Relaxed structures: Pnma YF3(101) on R-3 BiI3(0001)

2 cells of YF3(101) on 2 of BiI3(0001), with [10-1] along [1-210]; the film is strained by −1.9% and −4.2% in the plane and +3.2% along its normal. The learned potential PET-MAD placed the film on the substrate, for up to three pairs of terminations. DFT then relaxed up to 6 Å on each side of the interface, with the rest of the substrate held and the rest of the film rigid, and the same atoms of each slab alone.

The interface (12 Bi, 144 F, 36 I and 48 Y atoms), relaxed in r2SCAN+rVV10:
240
Lattice="7.5586 0 0 0 13.0918 0 0 0 56" pbc="T T F"
I 1.249 2.19 6.871
I 5.051 4.368 6.873
I 1.258 6.533 6.872
I 5.028 8.736 6.871
I 1.272 10.914 6.873
I 5.038 13.079 6.872
Bi 0.001 -0.001 8.667
Bi 0.002 4.367 8.668
Bi 3.78 6.545 8.667
Bi 3.782 10.913 8.668
I 6.317 2.172 10.466
I 2.523 4.38 10.467
I 6.283 6.534 10.471
I 2.538 8.717 10.466
I 6.303 10.926 10.467
I 2.503 13.08 10.471
I 5.023 0.017 13.749
I 1.283 2.187 13.749
I 5.032 4.341 13.749
I 1.244 6.563 13.749
I 5.062 8.733 13.749
I 1.252 10.887 13.749
Bi 0 4.364 15.543
Bi 3.779 10.91 15.543
Bi 3.779 2.182 15.564
Bi 0 8.728 15.564
I 6.306 2.204 17.357
I 2.496 4.359 17.357
I 6.315 6.528 17.357
I 2.527 8.75 17.357
I 6.276 10.905 17.357
I 2.535 13.074 17.357
I 1.269 2.182 20.639
I 5.036 4.369 20.625
I 1.283 10.94 20.625
I 5.077 0.012 20.679
I 1.333 6.564 20.664
I 5.115 8.701 20.663
Bi 3.8 2.195 22.449
Bi 3.866 6.542 22.448
Bi 0.044 -0.001 22.451
Bi 0.076 8.752 22.47
I 6.314 2.238 24.139
I 6.38 6.557 24.188
I 2.674 8.822 24.184
I 6.462 10.922 24.29
I 2.604 13.08 24.254
I 2.641 4.374 24.357
F 0.553 1.558 26.561
F 0.523 8.06 26.61
F 4.21 1.549 27.064
F 4.285 8.047 27.128
F 5.878 12.614 27.233
F 5.901 3.549 27.257
F 5.962 10.075 27.333
F 6.008 6.05 27.367
Y 2.245 1.528 27.892
Y 6.28 1.532 27.929
Y 2.279 8.075 27.883
F 2.901 5.978 28.144
Y 6.325 8.07 28.065
F 2.913 10.169 28.135
F 2.893 3.604 28.192
F 2.903 12.544 28.179
F 0.533 0.191 28.689
F 0.534 2.851 28.72
Y 4.847 4.797 28.709
F 0.591 9.398 28.741
Y 4.854 11.352 28.703
F 0.598 6.77 28.769
Y 1.339 4.798 29.409
Y 1.349 11.353 29.406
F 5.052 0.315 29.523
F 5.047 2.742 29.527
F 5.005 6.849 29.568
F 5.012 9.3 29.564
F 6.705 4.809 29.984
F 6.71 11.342 29.969
F 2.625 1.522 30.148
F 2.633 8.082 30.153
F 3.329 4.802 30.542
F 3.334 11.35 30.535
F 6.9 1.527 30.946
F 6.893 8.075 30.901
F 1.016 3.571 31.229
F 1.019 6.023 31.241
F 1.016 10.125 31.233
F 1.014 12.578 31.225
Y 4.759 1.529 31.426
Y 4.746 8.076 31.449
F 5.351 3.576 32.03
F 5.353 6.034 32.05
Y 1.239 8.075 32.039
F 5.353 10.12 32.043
F 5.353 12.575 32.031
Y 1.246 1.529 32.052
F 3.078 0.292 32.422
F 3.079 2.764 32.421
F 3.07 6.842 32.429
F 3.07 9.312 32.428
Y 7.155 4.798 32.516
Y 7.156 11.349 32.515
Y 3.692 4.803 33.009
Y 3.692 11.349 33.009
F 7.415 0.297 33.32
F 7.412 2.757 33.317
F 7.415 6.843 33.32
F 7.412 9.303 33.317
F 1.53 4.793 33.69
F 1.53 11.339 33.69
F 5.084 1.531 33.888
F 5.084 8.077 33.888
F 5.723 4.797 34.328
F 5.723 11.343 34.328
F 1.719 1.535 34.527
F 1.719 8.081 34.527
F 3.395 3.574 34.898
F 3.392 6.032 34.896
F 3.395 10.12 34.898
F 3.392 12.578 34.896
Y 7.114 1.528 35.206
Y 7.114 8.073 35.206
Y 3.635 1.529 35.703
Y 3.635 8.075 35.703
F 0.191 3.571 35.757
F 0.196 6.041 35.762
F 0.191 10.117 35.757
F 0.196 12.587 35.762
F 5.447 0.29 36.154
F 5.452 2.76 36.158
Y 2.008 4.801 36.212
F 5.447 6.836 36.154
F 5.452 9.306 36.158
Y 2.008 11.346 36.212
Y 6.088 4.803 36.709
Y 6.088 11.349 36.709
F 2.252 0.297 37.02
F 2.249 2.757 37.017
F 2.252 6.843 37.02
F 2.249 9.303 37.017
F 3.926 4.793 37.39
F 3.926 11.339 37.39
F 7.48 1.531 37.588
F 7.48 8.077 37.588
F 0.561 4.797 38.028
F 0.561 11.343 38.028
F 4.115 1.535 38.227
F 4.115 8.081 38.227
F 5.791 3.574 38.598
F 5.788 6.032 38.596
F 5.791 10.12 38.598
F 5.788 12.578 38.596
Y 1.952 1.528 38.906
Y 1.952 8.073 38.906
Y 6.031 1.529 39.403
Y 6.031 8.075 39.403
F 2.588 3.571 39.457
F 2.593 6.041 39.462
F 2.588 10.117 39.457
F 2.593 12.587 39.462
F 0.285 0.29 39.854
F 0.29 2.76 39.858
Y 4.404 4.801 39.912
F 0.285 6.836 39.854
F 0.29 9.306 39.858
Y 4.404 11.346 39.912
Y 0.926 4.803 40.409
Y 0.926 11.349 40.409
F 4.649 0.297 40.719
F 4.645 2.757 40.717
F 4.649 6.843 40.719
F 4.645 9.303 40.717
F 6.322 4.793 41.09
F 6.322 11.339 41.09
F 2.318 1.531 41.288
F 2.318 8.077 41.288
F 2.957 4.797 41.728
F 2.957 11.343 41.728
F 6.511 1.535 41.927
F 6.511 8.081 41.927
F 0.629 3.574 42.298
F 0.626 6.032 42.296
F 0.629 10.12 42.298
F 0.626 12.578 42.296
Y 4.348 1.528 42.605
Y 4.348 8.073 42.605
Y 0.868 1.529 43.103
Y 0.868 8.075 43.103
F 4.984 3.571 43.157
F 4.989 6.041 43.162
F 4.984 10.117 43.157
F 4.989 12.587 43.162
F 2.692 0.297 43.586
F 2.693 2.757 43.59
Y 6.802 4.802 43.571
F 2.692 6.843 43.586
F 2.693 9.303 43.59
Y 6.802 11.348 43.571
Y 3.292 4.801 44.207
Y 3.292 11.347 44.207
F 7.029 0.301 44.4
F 7.026 2.757 44.399
F 7.029 6.847 44.4
F 7.026 9.303 44.399
F 1.151 4.801 44.673
F 1.151 11.347 44.673
F 4.708 1.53 45.099
F 4.708 8.076 45.099
F 5.4 4.8 45.454
F 5.4 11.346 45.454
F 1.338 1.529 45.666
F 1.338 8.075 45.666
F 2.999 3.591 46.117
F 2.998 6.014 46.116
F 2.999 10.137 46.117
F 2.998 12.56 46.116
Y 6.706 1.53 46.228
Y 6.706 8.076 46.228
F 7.504 3.484 46.911
F 7.505 6.124 46.916
F 7.504 10.03 46.911
F 7.505 12.67 46.916
Y 3.183 1.529 46.95
Y 3.183 8.075 46.95
F 5.155 0.344 47.47
F 5.154 2.715 47.471
F 5.155 6.89 47.47
F 5.154 9.261 47.471
Y 1.746 4.803 47.715
Y 5.79 4.803 47.71
Y 1.746 11.349 47.715
Y 5.79 11.348 47.71
F 2.125 0.27 48.392
F 2.127 2.792 48.393
F 2.125 6.816 48.392
F 2.127 9.338 48.393
F 3.843 4.8 48.601
F 3.843 11.346 48.601
F 7.447 4.807 49.104
F 7.447 11.353 49.104

The strained slab of Pnma YF3(101) alone (144 F and 48 Y atoms), relaxed in r2SCAN+rVV10:
192
Lattice="7.5586 0 0 0 13.0918 0 0 0 35.84" pbc="T T F"
F 0.585 1.532 6.662
F 0.581 8.077 6.659
F 4.22 1.532 7.166
F 4.213 8.078 7.162
F 5.926 3.542 7.366
F 5.917 6.068 7.36
F 5.918 10.088 7.36
F 5.925 12.614 7.366
Y 2.261 1.532 8.018
Y 6.304 1.532 8.038
Y 2.256 8.078 8.017
Y 6.299 8.078 8.031
F 2.903 3.618 8.277
F 2.902 5.993 8.279
F 2.902 10.162 8.279
F 2.904 12.537 8.277
F 0.554 0.209 8.831
F 0.554 2.855 8.83
Y 4.864 4.805 8.797
F 0.549 6.753 8.826
F 0.549 9.402 8.826
Y 4.864 11.35 8.797
Y 1.348 4.805 9.521
Y 1.348 11.35 9.521
F 5.051 0.318 9.63
F 5.051 2.744 9.63
F 5.052 6.865 9.628
F 5.052 9.29 9.628
F 6.713 4.803 10.076
F 6.713 11.351 10.076
F 2.638 1.531 10.269
F 2.637 8.077 10.268
F 3.344 4.805 10.643
F 3.344 11.351 10.643
F 6.908 1.53 11.063
F 6.908 8.077 11.065
F 1.023 3.577 11.344
F 1.023 6.031 11.345
F 1.022 10.122 11.343
F 1.023 12.577 11.346
Y 4.766 1.532 11.533
Y 4.766 8.078 11.531
F 5.363 3.577 12.147
F 5.362 10.123 12.146
Y 1.255 1.532 12.17
F 5.363 6.034 12.15
Y 1.255 8.078 12.17
F 5.364 12.58 12.151
F 3.087 0.295 12.539
F 3.088 2.769 12.538
F 3.087 6.84 12.538
F 3.088 9.315 12.537
Y 7.165 4.803 12.632
Y 7.165 11.348 12.632
Y 3.704 4.805 13.13
Y 3.704 11.351 13.13
F 7.427 0.299 13.44
F 7.423 2.759 13.438
F 7.427 6.845 13.44
F 7.423 9.305 13.438
F 1.542 4.795 13.811
F 1.542 11.341 13.811
F 5.096 1.533 14.009
F 5.096 8.079 14.009
F 5.735 4.799 14.448
F 5.735 11.345 14.448
F 1.73 1.538 14.647
F 1.73 8.083 14.647
F 3.407 3.576 15.019
F 3.404 6.034 15.016
F 3.407 10.122 15.019
F 3.404 12.58 15.016
Y 7.126 1.53 15.326
Y 7.126 8.075 15.326
Y 3.646 1.531 15.824
Y 3.646 8.077 15.824
F 0.203 3.573 15.877
F 0.208 6.043 15.882
F 0.203 10.119 15.877
F 0.208 12.589 15.882
F 5.459 0.293 16.275
F 5.464 2.762 16.278
Y 2.02 4.803 16.332
F 5.459 6.838 16.275
F 5.464 9.308 16.278
Y 2.02 11.348 16.332
Y 6.1 4.805 16.83
Y 6.1 11.351 16.83
F 2.264 0.299 17.14
F 2.261 2.759 17.138
F 2.264 6.845 17.14
F 2.261 9.305 17.138
F 3.938 4.795 17.511
F 3.938 11.341 17.511
F 7.492 1.533 17.709
F 7.492 8.079 17.709
F 0.573 4.799 18.148
F 0.573 11.345 18.148
F 4.127 1.538 18.347
F 4.127 8.083 18.347
F 5.803 3.576 18.719
F 5.8 6.034 18.716
F 5.803 10.122 18.719
F 5.8 12.58 18.716
Y 1.963 1.53 19.026
Y 1.963 8.075 19.026
Y 6.043 1.531 19.524
Y 6.043 8.077 19.524
F 2.599 3.573 19.578
F 2.604 6.043 19.582
F 2.599 10.119 19.578
F 2.604 12.589 19.582
F 0.297 0.293 19.974
F 0.302 2.762 19.978
Y 4.416 4.803 20.032
F 0.297 6.838 19.974
F 0.302 9.308 19.978
Y 4.416 11.348 20.032
Y 0.938 4.805 20.53
Y 0.938 11.351 20.53
F 4.66 0.299 20.84
F 4.657 2.759 20.838
F 4.66 6.845 20.84
F 4.657 9.305 20.838
F 6.334 4.795 21.21
F 6.334 11.341 21.21
F 2.329 1.533 21.409
F 2.329 8.079 21.409
F 2.969 4.799 21.848
F 2.969 11.345 21.848
F 6.523 1.538 22.047
F 6.523 8.083 22.047
F 0.64 3.576 22.419
F 0.638 6.034 22.416
F 0.64 10.122 22.419
F 0.638 12.58 22.416
Y 4.359 1.53 22.726
Y 4.359 8.075 22.726
Y 0.88 1.531 23.224
Y 0.88 8.077 23.224
F 4.996 3.573 23.277
F 5 6.043 23.282
F 4.996 10.119 23.277
F 5 12.589 23.282
F 2.703 0.299 23.706
F 2.704 2.759 23.711
Y 6.814 4.804 23.692
F 2.703 6.845 23.706
F 2.704 9.305 23.711
Y 6.814 11.35 23.692
Y 3.303 4.803 24.328
Y 3.303 11.349 24.328
F 7.04 0.303 24.521
F 7.038 2.759 24.519
F 7.04 6.849 24.521
F 7.038 9.305 24.519
F 1.163 4.803 24.794
F 1.163 11.349 24.794
F 4.72 1.532 25.22
F 4.72 8.078 25.22
F 5.412 4.802 25.574
F 5.412 11.348 25.574
F 1.35 1.531 25.787
F 1.35 8.077 25.787
F 3.011 3.593 26.238
F 3.009 6.016 26.237
F 3.011 10.139 26.238
F 3.009 12.562 26.237
Y 6.718 1.532 26.348
Y 6.718 8.078 26.348
F 7.516 3.486 27.032
F 7.517 6.126 27.037
F 7.516 10.032 27.032
F 7.517 12.672 27.037
Y 3.195 1.532 27.071
Y 3.195 8.078 27.071
F 5.167 0.346 27.591
F 5.166 2.717 27.591
F 5.167 6.892 27.591
F 5.166 9.263 27.591
Y 1.758 4.806 27.835
Y 5.801 4.805 27.83
Y 1.758 11.351 27.835
Y 5.801 11.351 27.83
F 2.137 0.272 28.513
F 2.139 2.794 28.513
F 2.137 6.818 28.513
F 2.139 9.34 28.513
F 3.854 4.802 28.721
F 3.854 11.348 28.721
F 7.459 4.809 29.224
F 7.459 11.355 29.224
